Relaxed point defects in Ag2BeSiSe4 (I-4)

Each is one defect in a periodic cell, named by the atoms that it adds and removes. Nearby atoms may have rearranged, and its site needn't be the most stable one. Unless it was free, the lattice is the bulk crystal's, which may come from another functional.

One Se vacancy (Ag12Be6Se23Si6, charge +2), relaxed in r2SCAN:
47
Lattice="-8.8592 2.9531 -5.123 -2.9531 8.8592 5.123 2.9531 8.8592 -5.123" pbc="T T T"
Si -3.014 11.812 -7.704
Ag -5.89 8.894 -7.571
Se -7.357 12.876 -6.468
Se -7.379 7.087 -6.308
Se -4.303 10.567 -6.243
Be -6.203 11.27 -5.57
Ag -2.863 8.417 -5.363
Ag -8.886 8.865 -5.052
Be -0.025 11.725 -5.135
Ag -8.83 20.59 -5.147
Be -6.011 5.874 -5.032
Se -1.206 10.128 -4.038
Se 1.191 7.303 -3.873
Se -4.785 7.373 -3.853
Se -7.125 16.237 -3.932
Se -7.179 4.439 -3.794
Se -7.098 10.412 -3.806
Si -0.03 8.763 -2.614
Si -5.908 8.897 -2.551
Ag -8.929 6.031 -2.536
Ag -8.903 11.957 -2.541
Ag -3.044 5.9 -2.423
Ag -2.445 11.507 -2.245
Si -6.287 15.436 -2.023
Se -4.137 15.793 -1.568
Se -10.28 10.016 -1.313
Se -4.412 10.075 -1.263
Se -1.478 13.648 -1.26
Se -1.424 1.807 -1.198
Se -4.464 4.003 -1.219
Se -7.376 7.721 -1.219
Se -1.504 7.696 -1.226
Se -7.387 13.701 -1.133
Ag -5.448 6.189 -0.436
Ag -0.016 11.727 -0.145
Be -8.879 8.89 -0.005
Be -2.946 8.908 0.001
Ag -5.855 11.813 0.063
Be -2.924 14.695 0.083
Se -1.886 4.393 1.228
Se -7.769 10.393 1.175
Se -1.804 10.401 1.242
Se -4.087 7.495 1.308
Se -4.149 13.34 1.315
Si -2.947 5.934 2.532
Ag -5.881 9.137 2.457
Si -2.949 11.861 2.593

One Se vacancy (Ag12Be6Se23Si6, charge -2), relaxed in r2SCAN:
47
Lattice="-8.8592 2.9531 -5.123 -2.9531 8.8592 5.123 2.9531 8.8592 -5.123" pbc="T T T"
Ag -5.941 14.65 -7.688
Se -4.408 10.481 -6.586
Se -7.409 6.999 -6.29
Se -7.338 12.942 -6.27
Be -6.043 11.419 -5.535
Be -5.839 5.849 -5.162
Ag 2.749 8.766 -5.048
Ag -2.631 9.088 -5.002
Be -0.358 12.002 -5.02
Ag -8.88 14.794 -4.944
Se -7.059 4.369 -3.997
Se -4.691 7.408 -4.009
Se -6.991 10.346 -3.862
Se -6.656 15.965 -3.94
Se -1.818 11.106 -3.678
Se 1.343 7.111 -3.612
Ag -3.761 12.828 -3.184
Ag -8.717 17.102 -2.894
Si -0.061 8.997 -2.796
Si -5.908 2.923 -2.655
Ag -2.809 6.105 -2.614
Si -5.811 8.807 -2.601
Ag -8.835 11.82 -2.51
Si -5.447 14.505 -2.504
Si 0.013 14.751 -2.463
Ag -2.972 17.67 -2.352
Se -4.437 4.248 -1.486
Se -7.34 7.635 -1.337
Se -4.363 10.007 -1.326
Se -7.282 13.6 -1.297
Se -1.439 7.787 -1.176
Se -10.278 9.986 -1.163
Se -1.491 13.568 -1.224
Se -1.64 1.854 -1.06
Se -4.366 15.919 -0.966
Ag -5.833 11.769 -0.073
Ag -5.861 5.877 0.005
Ag -0.017 5.938 0.023
Be -8.748 8.785 0
Be -2.984 8.821 -0.003
Be -2.78 14.765 0.144
Se -7.612 10.281 1.246
Se -1.846 4.445 1.27
Se -4.085 13.243 1.304
Se -4.127 7.389 1.356
Se -1.884 10.284 1.36
Si -3.048 11.754 2.691

One Se vacancy (Ag12Be6Se23Si6, charge +1, atomic moments summing to 0.6 μB), relaxed in r2SCAN:
47
Lattice="-8.8592 2.9531 -5.123 -2.9531 8.8592 5.123 2.9531 8.8592 -5.123" pbc="T T T"
Ag -5.766 8.739 -7.673
Si -3.026 11.814 -7.695
Se -7.351 12.873 -6.446
Se -7.387 7.075 -6.321
Se -4.325 10.553 -6.271
Be -6.183 11.287 -5.543
Ag -2.718 8.499 -5.309
Ag -8.87 8.88 -5.099
Be 0.008 11.757 -5.148
Be -6.001 5.833 -5.043
Se -1.144 10.172 -4.001
Se -7.004 16.14 -4.047
Se -4.787 7.381 -3.858
Se -7.195 4.441 -3.781
Se 1.198 7.251 -3.838
Se -7.098 10.407 -3.812
Si 0.002 8.75 -2.606
Si -5.898 8.886 -2.563
Ag -8.886 11.996 -2.556
Ag -3.043 5.886 -2.47
Ag -8.925 6.044 -2.5
Ag -3.131 17.842 -2.415
Ag -2.448 11.518 -2.211
Si -6.448 15.66 -1.875
Se -4.15 15.543 -1.697
Se -10.27 10.066 -1.328
Se -4.427 10.087 -1.257
Se -1.422 13.655 -1.252
Se -1.456 1.79 -1.237
Se -4.479 4.023 -1.203
Se -1.518 7.701 -1.244
Se -7.38 7.759 -1.213
Se -7.423 13.705 -1.162
Ag -5.438 6.232 -0.429
Ag -0.005 11.732 -0.114
Be -8.906 8.924 0.01
Be -2.965 8.908 -0.002
Ag -5.91 11.858 0.019
Be -2.957 14.724 0.021
Ag -0.013 17.631 -0.009
Se -1.854 4.417 1.218
Se -7.752 10.392 1.212
Se -1.818 10.401 1.219
Se -4.095 7.527 1.338
Se -4.142 13.328 1.285
Si -2.93 5.958 2.523
Si -2.96 11.855 2.578

One Se vacancy (Ag12Be6Se23Si6, charge -1, atomic moments summing to 0.5 μB), loosely relaxed in r2SCAN:
47
Lattice="-8.8592 2.9531 -5.123 -2.9531 8.8592 5.123 2.9531 8.8592 -5.123" pbc="T T T"
Ag -5.857 14.796 -7.51
Se -4.396 10.482 -6.509
Se -7.404 7.068 -6.337
Se -7.372 12.935 -6.295
Be -6.096 11.359 -5.543
Be -5.891 5.85 -5.173
Be -0.046 11.82 -5.084
Ag -2.857 8.929 -4.991
Ag -8.931 15.062 -4.922
Ag -3.566 14.37 -4.584
Se -6.746 16.079 -3.962
Se -4.711 7.346 -3.929
Se -7.026 10.366 -3.856
Se -7.074 4.445 -3.843
Se 1.251 7.35 -3.812
Se -1.166 10.447 -3.716
Ag -8.726 17.348 -2.773
Si -5.356 14.57 -2.701
Si -5.883 2.953 -2.581
Si -5.824 8.827 -2.6
Si 0.031 8.872 -2.586
Ag -3.048 5.804 -2.484
Ag -8.847 11.883 -2.453
Ag -3.938 12.506 -2.547
Se -4.309 10.079 -1.39
Se -1.558 13.608 -1.368
Se -1.543 1.83 -1.282
Se -1.472 7.691 -1.303
Se -7.353 13.718 -1.335
Se -7.203 7.679 -1.169
Se -10.301 9.992 -1.23
Se -4.346 16.03 -1.168
Se -4.596 4.154 -1.078
Ag -5.859 11.897 -0.199
Ag -0.013 0.047 -0.027
Ag -0.023 5.944 0.035
Be -8.752 8.835 -0.027
Be -2.897 8.888 -0.05
Be -2.888 14.844 -0.013
Se -4.066 7.327 1.105
Se -7.622 10.381 1.224
Se -1.788 10.358 1.247
Se -1.756 4.389 1.296
Se -4.094 13.346 1.255
Si -2.937 5.926 2.529
Ag -5.821 8.773 2.497
Si -2.974 11.837 2.555

One Se vacancy (Ag12Be6Se23Si6, charge -3, atomic moments summing to 0.5 μB), loosely relaxed in r2SCAN:
47
Lattice="-8.8592 2.9531 -5.123 -2.9531 8.8592 5.123 2.9531 8.8592 -5.123" pbc="T T T"
Ag -5.962 14.756 -7.624
Se -4.392 10.459 -6.54
Se -7.467 6.987 -6.241
Se -7.285 12.935 -6.242
Be -5.998 11.425 -5.49
Be -5.915 5.763 -5.131
Ag 2.686 8.767 -5.069
Ag -2.617 8.901 -5.026
Be -0.41 11.995 -5.039
Ag -8.841 14.801 -4.903
Ag -3.304 14.708 -4.763
Se -4.733 7.397 -3.988
Se -6.612 16.016 -3.967
Se -7.164 4.364 -3.908
Se -6.995 10.385 -3.85
Se -1.741 10.919 -3.713
Se 1.404 7.024 -3.612
Ag -3.756 12.497 -3.199
Si -5.105 14.553 -2.861
Si 0.061 8.966 -2.824
Ag -8.685 17.004 -2.793
Si -5.935 2.952 -2.605
Ag -2.841 6.085 -2.593
Si -5.801 8.847 -2.605
Si 0.021 14.758 -2.508
Ag -2.88 17.66 -2.455
Ag -8.782 11.892 -2.354
Se -4.58 4.344 -1.354
Se -7.313 7.711 -1.312
Se -4.381 10.06 -1.292
Se -1.45 13.528 -1.271
Se -7.353 13.755 -1.291
Se -1.427 7.825 -1.232
Se -10.302 10.017 -1.192
Se -1.676 1.868 -1.105
Se -4.245 15.879 -1.099
Ag -5.955 11.894 -0.164
Ag -0.024 6.001 0.017
Be -8.754 8.848 -0.018
Be -2.943 8.869 -0.014
Be -2.738 14.732 0.094
Se -1.85 4.428 1.247
Se -4.082 7.355 1.247
Se -7.627 10.34 1.271
Se -4.105 13.261 1.273
Se -1.865 10.308 1.376
Si -3.073 11.78 2.668

One Ag vacancy (Ag11Be6Se24Si6, charge -1), relaxed in r2SCAN:
47
Lattice="-8.8592 2.9531 -5.123 -2.9531 8.8592 5.123 2.9531 8.8592 -5.123" pbc="T T T"
Ag -5.908 8.86 -7.695
Se -7.281 13.019 -6.505
Se -7.37 7.065 -6.351
Se -4.421 10.659 -6.4
Be -5.926 11.835 -5.194
Ag -8.799 14.713 -5.193
Be -5.922 5.877 -5.091
Ag -2.95 8.871 -5.124
Ag -8.801 3.022 -5.028
Se -4.747 7.387 -3.884
Se 1.143 7.373 -3.886
Se -7.039 10.35 -3.919
Se -1.14 10.319 -3.873
Se -4.754 13.281 -3.9
Se -7.047 16.249 -3.899
Se -7.082 4.527 -3.745
Si -5.898 2.979 -2.592
Si -5.935 8.851 -2.56
Ag -8.865 11.778 -2.579
Ag -2.937 11.821 -2.578
Si -5.909 14.758 -2.586
Ag -2.98 5.901 -2.539
Si 0.036 8.866 -2.531
Se -7.492 7.667 -1.413
Se -4.418 10.013 -1.265
Se -7.406 13.614 -1.267
Se -4.43 15.907 -1.251
Se -1.476 1.809 -1.234
Se -4.418 4.093 -1.207
Se -1.475 7.698 -1.24
Se -10.364 10.031 -1.228
Se -1.487 13.62 -1.245
Ag -5.969 5.984 -0.085
Be -8.833 8.843 -0.072
Be -2.958 8.852 -0.012
Ag -5.904 11.82 -0.002
Be -2.957 14.757 -0.006
Be -2.921 2.982 0.052
Ag -0.059 5.856 0.098
Se -4.115 7.379 1.234
Se -7.704 10.316 1.233
Se -1.798 10.337 1.234
Se -4.101 13.293 1.265
Se -1.744 4.328 1.402
Si -2.94 5.881 2.533
Ag -5.899 8.867 2.568
Si -2.939 11.81 2.576

One Be vacancy (Ag12Be5Se24Si6, charge -2), relaxed in r2SCAN:
47
Lattice="-8.8592 2.9531 -5.123 -2.9531 8.8592 5.123 2.9531 8.8592 -5.123" pbc="T T T"
Ag -5.902 11.801 -10.191
Ag -5.818 8.983 -7.582
Ag -5.981 14.626 -7.605
Se -7.383 7.094 -6.377
Se -4.439 10.862 -6.389
Se -7.422 12.854 -6.323
Ag -3.136 8.945 -5.261
Ag -8.795 14.751 -5.216
Be -5.909 5.91 -5.149
Be -0.034 11.811 -5.145
Be -5.886 17.664 -5.135
Ag -8.838 8.924 -4.977
Ag -2.955 14.632 -4.943
Se -7.016 4.43 -3.902
Se -4.759 7.337 -3.872
Se -6.919 10.289 -3.904
Se -1.233 10.353 -3.935
Se -4.902 13.285 -3.891
Se 1.118 7.399 -3.84
Se -7.071 16.288 -3.834
Ag -8.73 11.714 -2.655
Si -5.868 2.896 -2.603
Ag -2.935 5.914 -2.578
Si -5.976 8.794 -2.56
Si -0.041 8.952 -2.559
Ag -3.061 11.893 -2.641
Si -5.846 14.792 -2.565
Ag -2.974 17.704 -2.559
Si 0.015 14.751 -2.547
Se -1.478 1.801 -1.256
Se -4.383 4.119 -1.299
Se -1.503 7.699 -1.267
Se -4.426 9.952 -1.261
Se -7.406 13.655 -1.292
Se -7.389 7.588 -1.207
Se -10.304 10.008 -1.248
Se -1.496 13.62 -1.244
Se -4.448 15.982 -1.161
Ag -5.859 11.863 -0.123
Be -2.951 8.844 -0.017
Be -2.944 14.808 0.009
Se -7.639 10.327 1.152
Se -4.078 13.283 1.231
Se -1.803 4.397 1.26
Se -4.092 7.37 1.261
Se -1.782 10.31 1.259
Si -2.924 11.806 2.557

One Be vacancy (Ag12Be5Se24Si6, charge -1, atomic moments summing to 0.7 μB), relaxed in r2SCAN:
47
Lattice="-8.8592 2.9531 -5.123 -2.9531 8.8592 5.123 2.9531 8.8592 -5.123" pbc="T T T"
Ag -5.894 11.803 -10.212
Ag -5.833 8.958 -7.607
Ag -5.988 14.661 -7.615
Se -7.383 7.092 -6.372
Se -4.447 10.82 -6.407
Se -7.424 12.88 -6.325
Ag -3.103 8.974 -5.21
Ag -8.809 14.777 -5.173
Be -5.914 5.902 -5.14
Ag -8.859 8.922 -4.983
Ag -2.985 14.602 -4.932
Se -7.03 4.431 -3.886
Se -4.75 7.347 -3.883
Se -6.922 10.283 -3.925
Se -1.216 10.373 -3.912
Se -4.947 13.272 -3.893
Se 1.138 7.395 -3.847
Se -7.061 16.283 -3.844
Ag -8.717 11.715 -2.664
Ag -3.072 11.93 -2.653
Si -5.86 2.902 -2.613
Ag -2.946 5.909 -2.588
Si -5.959 8.796 -2.552
Si -0.036 8.92 -2.564
Si 0.012 14.76 -2.551
Ag -2.967 17.702 -2.562
Si -5.856 14.791 -2.541
Se -1.473 1.792 -1.261
Se -4.388 4.118 -1.287
Se -1.506 7.691 -1.268
Se -10.301 10.012 -1.257
Se -4.408 9.971 -1.28
Se -7.413 13.639 -1.278
Se -7.377 7.593 -1.195
Se -1.501 13.623 -1.248
Se -4.448 15.987 -1.157
Ag -5.851 11.854 -0.121
Be -2.966 2.946 -0.029
Be -8.835 8.82 -0.017
Be -2.954 8.845 -0.009
Be -2.949 14.8 0.012
Se -4.104 7.361 1.243
Se -7.631 10.327 1.155
Se -4.081 13.28 1.234
Se -1.797 4.397 1.264
Se -1.774 10.302 1.259
Si -2.923 11.802 2.556

One Si vacancy (Ag12Be6Se24Si5, charge -4), loosely relaxed in r2SCAN:
47
Lattice="-8.8592 2.9531 -5.123 -2.9531 8.8592 5.123 2.9531 8.8592 -5.123" pbc="T T T"
Ag -5.897 11.802 -10.201
Ag -5.805 8.531 -7.907
Si -2.954 11.744 -7.656
Ag -6.028 14.829 -7.386
Se -4.408 10.495 -6.432
Se -7.433 7.026 -6.311
Se -7.398 12.879 -6.221
Ag -2.808 8.7 -5.22
Be -5.983 5.718 -5.072
Be -5.686 11.716 -5.088
Be -6.086 17.793 -5.141
Ag -3.127 14.613 -4.974
Ag -8.792 14.992 -5.002
Se -6.842 16.24 -3.955
Se -4.818 7.372 -3.889
Se -7.035 10.314 -3.87
Se -1.09 10.329 -3.861
Se -4.896 13.196 -3.828
Se -7.174 4.439 -3.666
Se 1.253 7.328 -3.739
Ag -2.997 11.852 -2.839
Ag -2.961 5.866 -2.73
Si -5.896 8.848 -2.535
Si 0.063 8.861 -2.525
Ag -8.66 11.983 -2.419
Ag -3.082 17.649 -2.357
Se -10.326 10.141 -1.407
Se -1.484 1.776 -1.291
Se -4.402 4.101 -1.253
Se -1.534 7.711 -1.313
Se -1.49 13.653 -1.321
Se -4.388 15.772 -1.277
Se -7.38 7.79 -1.176
Se -4.431 10.072 -1.232
Se -7.449 13.844 -1.222
Ag -6.06 12.006 -0.133
Be -2.9 14.957 -0.056
Be -2.931 2.941 -0.022
Ag -0.002 5.966 -0.014
Be -2.982 8.894 -0.03
Se -1.78 4.423 1.248
Se -4.138 7.382 1.162
Se -1.78 10.345 1.214
Se -7.708 10.361 1.212
Se -4.031 13.288 1.174
Si -2.977 5.946 2.513
Si -2.944 11.821 2.527

One Si vacancy (Ag12Be6Se24Si5, charge -3, atomic moments summing to 0.7 μB), relaxed in r2SCAN:
47
Lattice="-8.8592 2.9531 -5.123 -2.9531 8.8592 5.123 2.9531 8.8592 -5.123" pbc="T T T"
Ag -5.898 11.808 -10.21
Ag -5.752 8.565 -7.832
Si -2.966 11.744 -7.657
Ag -6.008 14.825 -7.445
Se -4.42 10.52 -6.381
Se -7.41 7.024 -6.323
Se -7.422 12.925 -6.239
Ag -2.818 8.702 -5.213
Be -5.962 5.719 -5.084
Ag -8.847 8.904 -5.141
Be -5.775 11.767 -5.097
Be -6.027 17.746 -5.141
Ag -3.043 14.646 -5.039
Ag -8.889 14.967 -5.037
Se -6.902 16.173 -4.004
Se -4.811 7.371 -3.896
Se -7.055 10.342 -3.86
Se -1.107 10.324 -3.866
Se -4.824 13.235 -3.883
Se -7.161 4.434 -3.688
Se 1.264 7.335 -3.727
Ag -2.958 5.858 -2.723
Ag -2.985 11.865 -2.724
Si -5.895 8.863 -2.559
Si 0.049 8.856 -2.527
Ag -8.725 11.981 -2.387
Ag -3.077 17.657 -2.353
Se -10.321 10.103 -1.357
Se -1.48 1.78 -1.287
Se -4.397 4.084 -1.265
Se -1.529 7.699 -1.308
Se -1.512 13.676 -1.316
Se -4.387 15.776 -1.28
Se -7.362 7.769 -1.198
Se -4.431 10.074 -1.239
Se -7.429 13.818 -1.236
Ag -6.06 11.975 -0.133
Be -2.931 2.933 -0.021
Be -2.971 8.887 -0.037
Be -2.912 14.967 -0.019
Se -1.787 4.426 1.243
Se -4.131 7.404 1.184
Se -7.72 10.336 1.225
Se -1.785 10.33 1.227
Se -4.036 13.285 1.168
Si -2.964 5.952 2.512
Si -2.947 11.826 2.529

One interstitial Se atom (Ag12Be6Se25Si6, charge -2), loosely relaxed in r2SCAN:
49
Lattice="-8.8592 2.9531 -5.123 -2.9531 8.8592 5.123 2.9531 8.8592 -5.123" pbc="T T T"
Ag -6.041 10.131 -7.994
Si -2.756 11.642 -7.635
Se -7.365 12.973 -6.443
Se -4.276 10.586 -6.266
Ag -7.925 9.049 -5.96
Se -8.026 6.495 -5.3
Be -5.869 11.821 -5.169
Ag -8.798 3.092 -5.117
Ag -2.753 8.747 -5.144
Be 0.01 11.753 -5.062
Be -5.938 5.839 -5.022
Se 0.719 7.736 -4.308
Se -7.01 16.267 -4.107
Se -4.799 13.321 -3.965
Se -4.701 7.347 -3.908
Se -7.029 10.381 -3.904
Se -6.883 4.241 -3.715
Se -1.326 10.499 -3.729
Se -9.952 16.488 -2.892
Ag -8.979 5.903 -2.748
Si -6.007 14.845 -2.701
Si -5.878 8.828 -2.634
Si -0.134 8.938 -2.557
Ag -8.99 11.763 -2.644
Si -0.106 14.748 -2.573
Ag -2.919 5.997 -2.473
Ag -3.21 11.906 -2.465
Ag -3.161 17.572 -2.437
Se -7.418 7.679 -1.412
Se -7.576 13.673 -1.427
Se -1.655 1.702 -1.329
Se -10.398 10.008 -1.256
Se -1.589 13.627 -1.275
Se -4.54 15.701 -1.276
Se -4.331 4.053 -1.224
Se -4.474 9.96 -1.219
Se -1.399 7.689 -1.112
Ag -5.893 5.891 -0.108
Be -8.807 8.857 -0.125
Ag -0.074 11.764 -0.076
Ag -5.976 11.971 -0.149
Be -3.008 8.821 0.085
Be -2.385 14.355 0.732
Se -7.586 10.246 1.15
Se -1.905 4.577 1.156
Se -4.229 7.406 1.284
Se -1.921 10.346 1.281
Se -4.235 13.259 1.319
Si -2.902 11.954 2.754

One interstitial Se atom (Ag12Be6Se25Si6, charge -1, atomic moments summing to 0.7 μB), loosely relaxed in r2SCAN:
49
Lattice="-8.8592 2.9531 -5.123 -2.9531 8.8592 5.123 2.9531 8.8592 -5.123" pbc="T T T"
Ag -5.947 10.046 -8.098
Se -7.362 13.007 -6.451
Se -4.308 10.639 -6.284
Ag -7.891 9.124 -6.03
Se -8.016 6.594 -5.443
Ag -2.773 8.784 -5.189
Be -5.891 11.855 -5.159
Ag -8.834 3.062 -5.143
Be -5.918 5.847 -5.05
Be -0.041 11.775 -5.048
Se 0.722 7.714 -4.257
Se -6.99 16.266 -4.103
Se -4.721 7.373 -3.941
Se -7.035 10.382 -3.909
Se -4.796 13.322 -3.934
Se -6.922 4.278 -3.787
Se -1.351 10.499 -3.732
Ag -8.915 5.884 -2.847
Se -9.83 16.399 -2.833
Si -5.996 14.845 -2.673
Si -5.887 8.831 -2.628
Ag -8.953 11.748 -2.63
Si -5.747 2.843 -2.518
Ag -2.948 6.017 -2.503
Si -0.14 8.966 -2.546
Si -0.096 14.726 -2.525
Ag -3.215 17.556 -2.466
Ag -3.208 11.917 -2.422
Se -7.433 7.685 -1.411
Se -7.56 13.662 -1.414
Se -1.697 1.672 -1.299
Se -4.36 4.101 -1.232
Se -4.469 9.941 -1.21
Se -10.389 10.013 -1.243
Se -1.579 13.614 -1.201
Se -4.538 15.701 -1.239
Se -1.399 7.682 -1.125
Ag -5.926 11.972 -0.163
Ag -5.931 5.92 -0.078
Be -8.799 8.884 -0.114
Ag -0.067 11.738 -0.034
Be -3.026 8.773 0.093
Be -2.329 14.334 0.829
Se -1.902 4.54 1.187
Se -7.6 10.308 1.155
Se -4.227 7.367 1.318
Se -1.921 10.294 1.284
Se -4.197 13.266 1.354
Si -2.998 11.818 2.713

One interstitial Se atom (Ag12Be6Se25Si6, charge -3, atomic moments summing to 0.6 μB), loosely relaxed in r2SCAN:
49
Lattice="-8.8592 2.9531 -5.123 -2.9531 8.8592 5.123 2.9531 8.8592 -5.123" pbc="T T T"
Ag -5.992 10.121 -8.045
Si -2.74 11.637 -7.632
Se -7.35 12.942 -6.465
Se -4.258 10.577 -6.265
Ag -7.936 9.067 -5.988
Se -7.995 6.586 -5.154
Be -5.859 11.806 -5.183
Ag -8.786 3.138 -5.101
Ag -2.726 8.751 -5.134
Be -5.955 5.876 -4.999
Be -0.033 11.726 -5.002
Se 0.703 7.735 -4.324
Se -7.002 16.25 -4.151
Se -4.804 13.314 -3.972
Se -4.679 7.349 -3.901
Se -7.017 10.38 -3.907
Se -6.859 4.245 -3.692
Se -1.365 10.496 -3.652
Se -9.908 16.533 -2.879
Ag -8.988 5.92 -2.708
Ag -9.018 11.767 -2.722
Si -6.03 14.838 -2.719
Si -5.875 8.819 -2.641
Si -0.135 8.9 -2.565
Si -0.12 14.769 -2.553
Ag -2.914 5.932 -2.524
Ag -3.248 11.941 -2.403
Ag -3.16 17.608 -2.391
Se -7.413 7.683 -1.397
Se -7.616 13.685 -1.45
Se -10.392 10.034 -1.251
Se -4.558 15.708 -1.314
Se -1.697 1.705 -1.235
Se -4.331 4.047 -1.199
Se -1.389 7.605 -1.166
Se -4.467 9.927 -1.226
Se -1.596 13.655 -1.248
Ag -5.984 11.967 -0.23
Ag -5.884 5.896 -0.089
Be -8.8 8.874 -0.127
Ag -0.076 11.754 -0.113
Be -2.956 8.766 0.036
Be -2.394 14.353 0.778
Se -7.57 10.247 1.145
Se -1.905 10.295 1.147
Se -1.95 4.576 1.188
Se -4.254 13.258 1.246
Se -4.229 7.427 1.295
Si -2.891 11.958 2.782

One interstitial Ag atom (Ag13Be6Se24Si6, charge +1), relaxed in r2SCAN:
49
Lattice="-8.8592 2.9531 -5.123 -2.9531 8.8592 5.123 2.9531 8.8592 -5.123" pbc="T T T"
Ag -4.854 8.187 -6.739
Se -4.481 10.765 -6.473
Se -7.487 7.053 -6.367
Se -7.377 12.992 -6.403
Be -5.913 5.903 -5.181
Be -5.918 11.843 -5.153
Ag -2.821 9.073 -5.106
Se -4.744 7.419 -3.964
Se 1.084 7.494 -3.982
Se -6.995 16.16 -4.017
Se -7.04 4.473 -3.913
Se -7.061 10.356 -3.943
Se -4.712 13.245 -3.898
Se -1.131 10.474 -3.82
Ag -9.655 16.921 -3.622
Si -5.882 2.997 -2.606
Ag -8.864 5.913 -2.607
Ag -2.956 5.922 -2.627
Si -5.922 8.885 -2.619
Si -0.031 8.901 -2.573
Ag -8.899 11.745 -2.612
Si -5.894 14.702 -2.614
Ag -2.984 17.68 -2.581
Ag -3.006 11.793 -2.508
Se -1.573 1.802 -1.281
Se -4.421 4.174 -1.289
Se -7.404 7.727 -1.323
Se -1.538 7.739 -1.311
Se -4.474 10.011 -1.251
Se -7.45 13.597 -1.344
Se -1.531 13.66 -1.274
Se -4.511 15.943 -1.265
Se -10.367 10.033 -1.226
Be -8.837 8.906 -0.07
Ag -0.107 11.702 -0.07
Ag 0.011 0.098 -0.026
Be -2.968 3.024 -0.044
Ag -5.943 5.937 -0.038
Ag -0.067 5.995 -0.015
Be -3.009 8.849 -0.037
Ag -5.974 11.832 -0.038
Be -3.026 14.831 -0.04
Se -1.799 4.452 1.232
Se -4.131 7.381 1.226
Se -7.714 10.325 1.24
Se -4.143 13.291 1.179
Se -1.872 10.292 1.252
Si -2.949 5.932 2.535
Si -3.051 11.783 2.524

One interstitial Be atom (Ag12Be7Se24Si6, charge +1, atomic moments summing to 0.6 μB), loosely relaxed in r2SCAN:
49
Lattice="-8.8592 2.9531 -5.123 -2.9531 8.8592 5.123 2.9531 8.8592 -5.123" pbc="T T T"
Ag -5.828 9.014 -7.764
Ag -6.045 14.842 -7.543
Se -7.315 7.15 -6.499
Se -4.464 10.729 -6.321
Se -7.389 12.961 -6.328
Be -5.968 5.966 -5.18
Ag -8.792 8.896 -5.202
Ag -2.952 8.959 -5.103
Be -5.948 11.794 -5.096
Ag -8.802 14.855 -5.135
Ag -8.659 20.496 -4.959
Ag -2.934 14.799 -4.885
Se -7.29 4.696 -3.926
Se -4.756 7.405 -3.937
Se 1.146 7.402 -3.941
Se -1.099 10.384 -3.898
Se -4.766 13.262 -3.85
Se -7.084 10.344 -3.827
Se -6.995 16.269 -3.844
Ag -2.985 17.157 -2.815
Si -6.114 3.055 -2.71
Be -3.206 2.534 -2.556
Ag -2.946 6.019 -2.609
Si -5.881 8.856 -2.582
Si 0.039 8.888 -2.592
Ag -2.935 11.793 -2.591
Ag -8.882 11.846 -2.541
Si -5.92 14.73 -2.525
Se -1.5 1.802 -1.383
Se -4.306 4.049 -1.383
Se -7.282 7.608 -1.265
Se -1.447 7.737 -1.303
Se -4.411 10.03 -1.259
Se -1.457 13.628 -1.31
Se -10.187 9.948 -1.226
Se -7.42 13.595 -1.209
Se -4.493 15.894 -1.154
Be -8.727 8.71 -0.059
Be -2.884 8.916 -0.082
Be -2.922 14.772 -0.072
Be -2.871 2.981 0.061
Ag -5.907 11.807 0.1
Se -1.695 4.444 1.208
Se -3.899 7.34 1.171
Se -1.74 10.353 1.199
Se -4.082 13.311 1.216
Se -7.533 10.169 1.37
Si -2.865 11.852 2.489
Si -2.839 5.875 2.566

One interstitial Si atom (Ag12Be6Se24Si7, charge +4), loosely relaxed in r2SCAN:
49
Lattice="-8.8592 2.9531 -5.123 -2.9531 8.8592 5.123 2.9531 8.8592 -5.123" pbc="T T T"
Ag -5.712 9.256 -8.117
Ag -5.898 14.785 -7.584
Se -7.413 7.009 -6.427
Se -4.447 10.703 -6.407
Se -7.392 12.979 -6.339
Ag -8.744 3.039 -5.118
Be -5.865 5.921 -5.088
Be -5.939 11.783 -5.116
Be -0.022 11.835 -5.088
Ag -3.032 9.018 -5.004
Ag -2.934 14.709 -5.037
Ag -8.858 14.406 -4.76
Se 1.101 7.507 -3.985
Se -4.729 7.395 -3.883
Se -7.067 10.269 -3.925
Se -4.809 13.296 -3.869
Se -7.089 16.195 -3.947
Se -7.057 4.507 -3.83
Se -1.163 10.377 -3.823
Ag -2.968 5.805 -2.682
Si -5.876 2.995 -2.576
Si -5.897 8.839 -2.553
Ag -3.06 11.777 -2.638
Si -0.075 8.897 -2.494
Ag -8.688 11.759 -2.513
Si -5.937 14.733 -2.513
Se -1.504 7.601 -1.302
Se -1.577 13.683 -1.31
Se -4.576 16.062 -1.251
Se -1.607 1.691 -1.199
Se -4.378 4.14 -1.249
Se -7.342 7.669 -1.203
Se -10.31 10.036 -1.225
Se -4.422 10.016 -1.234
Se -7.377 13.59 -1.172
Be -3.018 15.018 -0.218
Be -3.001 8.747 -0.11
Be -8.816 8.88 -0.073
Ag -0.018 5.852 -0.017
Ag -5.879 11.808 0.039
Se -7.726 10.337 1.241
Se -3.836 13.239 1.229
Si -1.285 13.408 1.204
Se -1.755 4.382 1.286
Se -4.103 7.368 1.251
Se -1.857 10.086 1.37
Si -2.856 5.948 2.522
Ag -5.954 8.816 2.47
Si -3.027 11.589 2.688
